Relaxed point defects in SbBiO3 (P21/c)

Each is one defect in a periodic cell, named by the atoms that it adds and removes. Nearby atoms may have rearranged, and its site needn't be the most stable one. Unless it was free, the lattice is the bulk crystal's, which may come from another functional.

Sn in place of one Sb atom (Bi12O36Sb11Sn, charge +1), loosely relaxed in r2SCAN+rVV10:
60
Lattice="5.5992 8.4037 0.009 8.3803 0 6.8571 8.4173 0 -6.8301" pbc="T T T"
O 9.28 0.891 -5.773
Bi 13.068 8.13 -5.242
O 14.517 5.801 -4.978
O 11.613 4.623 -4.34
Sn 10.363 1.233 -4.112
O 11.151 8.303 -3.48
O 16.789 7.948 -3.351
O 8.616 0.223 -3.233
O 7.977 3.845 -2.599
O 13.656 3.819 -2.567
O 10.46 2.526 -2.526
Sb 14.895 6.927 -2.336
Sb 9.238 6.995 -2.309
Bi 11.699 4.674 -1.987
O 5.144 2.583 -1.878
Bi 6.044 4.615 -1.926
Bi 17.301 4.6 -1.915
O 12.943 6.757 -1.616
Bi 6.458 0.421 -1.46
Bi 12.169 0.306 -1.419
O 7.42 6.841 -1.442
O 18.756 6.796 -1.359
Sb 8.826 2.762 -1.158
Sb 3.292 2.823 -0.987
Sb 14.483 2.801 -1.018
O 15.772 7.897 -0.794
O 10.112 8.045 -0.819
O 9.922 4.15 -0.292
O 4.157 4.4 -0.123
O 15.372 4.358 -0.118
O 7.202 4.029 -0.007
O 12.746 4.011 0.022
O 18.326 4.107 0.072
O 12.199 0.347 0.97
O 6.622 0.396 0.962
Sb 7.885 5.617 1.009
Sb 13.477 5.603 0.997
Sb 19.106 5.693 1.02
O 14.831 1.658 1.542
O 9.341 1.567 1.551
Bi 15.85 7.933 1.596
Bi 10.287 7.993 1.647
O 3.713 1.63 1.803
Bi 10.721 3.72 1.82
Bi 16.35 3.786 1.845
O 11.64 5.765 1.837
Bi 5.106 3.763 1.881
O 17.262 5.806 1.888
Sb 7.533 1.479 2.422
Sb 13.037 1.439 2.476
O 8.759 4.498 2.45
O 14.384 4.572 2.482
O 13.883 8.311 3.444
O 5.63 0.16 3.628
O 11.247 0.161 3.588
O 10.837 3.776 4.301
Sb 12.16 7.042 4.508
O 7.957 2.6 4.942
Bi 9.306 0.512 5.365
O 12.974 8.072 6.049

Sn in place of one Sb atom (Bi24O72Sb23Sn, charge -1), loosely relaxed in r2SCAN+rVV10:
120
Lattice="-0.0369 0 13.6872 -8.3803 8.4037 -6.8571 -8.3803 -8.4037 -6.8571" pbc="T T T"
Sn -14.902 1.536 -11.332
O -14.05 -0.155 -10.38
O -11.542 -4.591 -9.398
O -11.542 3.819 -9.384
Bi -13.067 0.428 -8.463
O -12.12 -1.602 -8.416
Sb -10.67 -5.61 -7.877
Sb -10.673 2.783 -7.875
O -15.015 -0.37 -7.774
O -9.865 -4.03 -6.968
O -9.859 4.363 -6.955
O -12.502 4.043 -6.765
O -12.941 0.386 -5.975
O -7.352 0.382 -5.97
Sb -11.682 -2.792 -5.841
Bi -14.901 -0.418 -5.358
Bi -9.311 -0.426 -5.334
O -10.242 1.591 -5.335
O -13.535 -2.602 -4.993
Bi -8.858 3.776 -4.969
O -7.92 5.791 -4.973
Bi -8.829 -4.642 -4.945
O -7.9 -2.599 -4.947
Sb -12.085 1.409 -4.464
Sb -6.478 1.413 -4.46
O -10.854 -3.824 -4.321
O -10.818 4.585 -4.334
O -11.26 -0.163 -3.542
O -5.669 -0.161 -3.536
O -13.897 0.158 -3.363
O -8.364 -8.281 -3.342
O -8.308 0.158 -3.346
O -8.763 3.813 -2.55
O -8.761 -4.567 -2.543
Sb -13.099 -1.416 -2.435
Sb -7.499 -1.418 -2.42
Sb -7.469 6.999 -2.449
O -6.05 -5.785 -1.869
Bi -10.733 -3.77 -1.922
Bi -5.117 -3.77 -1.898
O -11.654 2.602 -1.887
O -6.055 2.603 -1.913
Bi -10.72 4.625 -1.906
Bi -5.118 4.625 -1.908
O -14.937 -1.603 -1.57
O -3.735 -1.599 -1.554
O -9.335 -1.595 -1.55
Bi -15.875 0.423 -1.536
Bi -10.278 0.421 -1.536
Bi -4.661 0.418 -1.549
O -9.318 6.784 -1.538
Sb -7.896 -5.612 -1.03
Sb -13.493 2.776 -1.017
Sb -7.891 2.781 -1.038
O -12.245 -0.374 -0.922
O -6.627 -0.378 -0.912
O -12.68 -4.044 -0.121
O -7.091 -4.036 -0.097
O -7.069 4.353 -0.119
O -9.724 -4.355 0.079
O -9.703 4.049 0.07
O -4.119 4.04 0.084
O -15.802 0.35 0.784
O -10.161 0.357 0.876
O -4.567 0.381 0.878
Sb -8.914 -2.781 1.009
Sb -3.311 -2.787 1.013
Sb -8.891 5.637 0.985
O -7.462 -6.801 1.507
Bi -12.187 -0.354 1.527
Bi -6.532 -0.423 1.51
Bi -0.9 -0.427 1.499
O -7.463 1.596 1.507
O -1.855 1.595 1.537
O -12.955 1.677 1.485
O -10.725 5.837 1.835
Bi -11.671 -4.625 1.869
Bi -6.081 -4.626 1.89
O -10.745 -2.615 1.888
O -5.15 -2.605 1.882
Bi -11.669 3.779 1.872
Bi -6.075 3.78 1.874
Sb -9.298 -6.996 2.382
Sb -9.305 1.408 2.371
Sb -3.696 1.418 2.391
O -8.039 -3.818 2.518
O -8.038 4.585 2.506
O -8.485 -0.159 3.301
O -2.914 -0.168 3.321
O -8.502 8.223 3.281
O -11.121 0.168 3.498
O -5.543 0.157 3.502
O -5.977 -4.588 4.313
O -5.977 3.82 4.298
Sb -10.323 -1.425 4.413
Sb -4.715 -1.415 4.422
O -8.869 -5.794 4.946
Bi -7.938 -3.776 4.943
O -8.874 2.607 4.935
O -3.27 2.611 4.941
Bi -7.938 4.626 4.927
O -6.553 -1.591 5.297
Bi -7.493 0.423 5.291
Bi -1.861 0.4 5.283
Sb -5.106 2.783 5.81
O -9.447 -0.393 5.928
O -3.84 -0.388 5.929
O -4.296 -4.042 6.745
O -6.934 -4.344 6.929
O -6.935 4.045 6.919
O -1.785 0.391 7.716
Sb -6.118 5.621 7.844
Sb -6.116 -2.767 7.85
Bi -3.74 -0.428 8.341
O -4.688 1.594 8.348
O -5.222 -3.768 9.369
O -5.258 4.581 9.357
O -2.76 0.159 10.337
Sb -1.934 -1.419 11.245
O -1.095 -0.379 12.753

Sn in place of one Sb atom (Bi24O72Sb23Sn, atomic moments summing to 0.8 μB), loosely relaxed in r2SCAN+rVV10:
120
Lattice="-0.0369 0 13.6872 -8.3803 8.4037 -6.8571 -8.3803 -8.4037 -6.8571" pbc="T T T"
O -15.8 0.528 -12.815
Sn -14.869 1.442 -11.143
O -14.013 -0.233 -10.307
O -11.528 -4.57 -9.4
O -11.518 3.795 -9.418
O -12.067 -1.606 -8.362
Bi -12.997 0.378 -8.381
Sb -10.668 -5.614 -7.887
Sb -10.653 2.778 -7.889
O -14.973 -0.403 -7.731
O -9.836 -4.045 -6.969
O -9.839 4.361 -6.973
O -12.467 4.01 -6.814
O -7.336 0.38 -5.964
O -12.929 0.37 -5.945
Sb -11.661 -2.789 -5.842
Bi -14.893 -0.427 -5.317
Bi -9.3 -0.422 -5.324
O -10.226 1.595 -5.327
Bi -8.82 -4.65 -4.99
O -13.498 -2.61 -4.975
O -7.903 -2.62 -4.969
Bi -8.837 3.796 -4.976
O -7.905 5.818 -4.979
Sb -6.47 1.421 -4.455
Sb -12.062 1.421 -4.448
O -10.807 4.581 -4.357
O -10.798 -3.848 -4.343
O -11.255 -0.152 -3.518
O -5.662 -0.155 -3.53
O -8.243 -8.169 -3.32
O -13.898 0.179 -3.327
O -8.299 0.161 -3.341
O -8.791 -4.583 -2.578
O -8.743 3.82 -2.557
Sb -13.098 -1.393 -2.392
Sb -7.492 -1.412 -2.417
Sb -7.447 7.013 -2.422
O -6.164 -5.837 -2.243
Bi -5.1 -3.78 -1.968
Bi -10.737 -3.768 -1.939
O -11.636 2.615 -1.9
O -6.034 2.607 -1.907
Bi -10.702 4.633 -1.927
Bi -5.114 4.628 -1.904
O -3.756 -1.628 -1.588
O -9.316 6.838 -1.579
O -14.935 -1.57 -1.517
O -9.326 -1.594 -1.542
Bi -10.263 0.43 -1.528
Bi -4.656 0.415 -1.544
Bi -15.879 0.455 -1.521
Sb -7.919 -5.631 -1.103
Sb -13.482 2.8 -1.033
Sb -7.879 2.794 -1.038
O -6.622 -0.378 -0.909
O -12.232 -0.346 -0.89
O -6.972 -4.138 -0.214
O -12.662 -4.038 -0.118
O -7.055 4.363 -0.118
O -9.672 -4.374 0.034
O -4.098 4.046 0.078
O -9.694 4.062 0.058
O -10.17 0.4 0.895
O -4.56 0.38 0.881
Sb -8.911 -2.787 0.979
Sb -3.293 -2.802 0.975
Sb -8.89 5.64 0.992
O -7.456 -6.82 1.505
Bi -6.515 -0.427 1.511
Bi -0.911 -0.377 1.526
O -7.449 1.592 1.514
O -1.88 1.62 1.523
Bi -12.161 -0.343 1.557
O -13.028 1.684 1.647
Bi -6.06 -4.652 1.837
O -10.727 -2.606 1.84
O -5.136 -2.631 1.833
Bi -11.67 -4.629 1.868
Bi -11.658 3.774 1.857
Bi -6.064 3.789 1.878
O -10.717 5.824 1.864
Sb -9.285 -6.987 2.383
Sb -9.277 1.431 2.392
Sb -3.71 1.43 2.397
O -8.017 -3.837 2.464
O -8.027 4.598 2.503
O -8.478 -0.159 3.311
O -2.882 -0.135 3.325
O -8.487 8.247 3.321
O -11.112 0.161 3.531
O -5.523 0.157 3.501
O -5.963 -4.61 4.282
O -5.963 3.836 4.3
Sb -10.277 -1.419 4.419
Sb -4.7 -1.416 4.418
O -8.866 -5.798 4.924
Bi -7.917 -3.788 4.906
O -8.838 2.608 4.936
O -3.276 2.616 4.936
Bi -7.925 4.634 4.93
O -6.537 -1.605 5.287
Bi -7.463 0.421 5.303
Bi -1.889 0.426 5.317
Sb -5.108 2.798 5.814
O -9.416 -0.397 5.936
O -3.847 -0.39 5.94
O -4.283 -4.016 6.725
O -6.913 -4.341 6.89
O -6.914 4.061 6.921
O -1.781 0.381 7.732
Sb -6.112 -2.763 7.822
Sb -6.105 5.638 7.849
Bi -3.735 -0.428 8.369
O -4.671 1.598 8.365
O -5.225 -3.786 9.333
O -5.242 4.584 9.357
O -2.746 0.16 10.357
Sb -1.923 -1.415 11.269
O -1.088 -0.372 12.8
